Relaxed structures: Pm-3m BaSnO3(110) on Cmc21 BaZnF4(010)

1 cell of BaSnO3(110) on 1 of BaZnF4(010), with [001] along [100]; the film is strained by +2.2% and −1.1% in the plane and −0.1% along its normal. The learned potential PET-MAD placed the film on the substrate, for up to three pairs of terminations. DFT then relaxed up to 6 Å on each side of the interface, with the rest of the substrate held and the rest of the film rigid, and the same atoms of each slab alone.

The interface (13 Ba, 24 F, 21 O, 7 Sn and 6 Zn atoms), relaxed in r2SCAN+rVV10:
71
Lattice="4.2128 0 0 0 5.7647 0 0 0 56" pbc="T T F"
F 2.104 4.337 7.283
F 2.106 1.526 7.711
Ba 4.21 2.943 8.223
Zn 2.106 5.641 8.722
F 0.001 5.594 8.977
F 2.108 3.821 9.808
F 2.107 0.862 10.47
F 0.001 2.649 11.211
Zn 2.106 2.677 11.406
Ba 0 5.754 12.186
F 2.106 4.236 12.576
F 2.106 1.475 12.98
F 0 4.358 14.407
F 0 1.354 14.812
Ba 2.106 2.872 15.201
Zn 0 5.557 15.994
F 2.106 5.519 16.167
F 0 3.696 16.875
F 0 0.813 17.675
F 2.106 2.636 18.384
Zn 0 2.674 18.557
Ba 2.106 5.754 19.35
F 0 4.236 19.739
F 0 1.475 20.143
F 2.106 4.358 21.571
F 2.106 1.354 21.975
Ba 0 2.871 22.376
Zn 2.107 5.561 23.147
F 0.001 5.532 23.312
F 2.108 3.731 24.065
F 2.109 0.867 24.811
F 0.003 2.659 25.565
Zn 2.109 2.678 25.757
Ba 0.004 5.721 26.392
F 2.112 4.284 26.843
F 2.108 1.591 27.402
O 0.012 4.869 28.795
Ba 2.119 3.423 29.599
Sn 0.014 0.402 30.248
O 2.121 0.546 30.247
O 0.014 2.182 31.169
O 0.015 4.923 31.773
Sn 0.015 3.276 32.94
O 2.121 3.231 32.998
Ba 2.121 0.378 33.058
O 0.015 1.823 34.426
O 0.015 4.705 34.426
Sn 0.015 0.382 35.881
O 2.122 0.382 35.881
Ba 2.122 3.264 35.881
O 0.015 1.823 37.337
O 0.015 4.705 37.337
Ba 2.122 0.382 38.793
Sn 0.015 3.264 38.793
O 2.122 3.264 38.793
O 0.015 1.823 40.249
O 0.015 4.705 40.249
Sn 0.015 0.382 41.705
O 2.122 0.382 41.705
Ba 2.122 3.264 41.705
O 0.015 1.823 43.16
O 0.015 4.705 43.16
Ba 2.12 0.401 44.569
O 2.121 3.247 44.632
Sn 0.014 3.273 44.629
O 0.017 4.884 45.853
O 0.014 2.032 46.306
Sn 0.016 0.34 47.44
O 2.122 0.631 47.494
Ba 2.119 3.43 47.7
O 0.013 4.621 48.699

The strained slab of Pm-3m BaSnO3(110) alone (7 Ba, 21 O and 7 Sn atoms), relaxed in r2SCAN+rVV10:
35
Lattice="4.2128 0 0 0 5.7647 0 0 0 33.6" pbc="T T F"
O 0.018 4.612 6.898
Ba 2.124 3.401 7.887
O 2.124 0.598 8.112
Sn 0.018 0.318 8.155
O 0.018 1.996 9.306
O 0.018 4.855 9.738
Ba 2.124 0.385 11.016
O 2.124 3.232 10.97
Sn 0.018 3.252 10.963
O 0.018 1.806 12.433
O 0.018 4.689 12.433
Sn 0.018 0.365 13.889
O 2.124 0.365 13.889
Ba 2.124 3.248 13.889
O 0.018 1.806 15.344
O 0.018 4.689 15.344
Ba 2.124 0.365 16.8
Sn 0.018 3.248 16.8
O 2.124 3.248 16.8
O 0.018 1.806 18.256
O 0.018 4.689 18.256
Sn 0.018 0.365 19.712
O 2.124 0.365 19.712
Ba 2.124 3.248 19.712
O 0.018 1.806 21.168
O 0.018 4.689 21.168
Ba 2.123 0.385 22.577
O 2.124 3.231 22.639
Sn 0.017 3.256 22.636
O 0.019 4.868 23.86
O 0.017 2.016 24.313
Sn 0.018 0.324 25.447
O 2.125 0.614 25.502
Ba 2.122 3.414 25.707
O 0.016 4.605 26.706
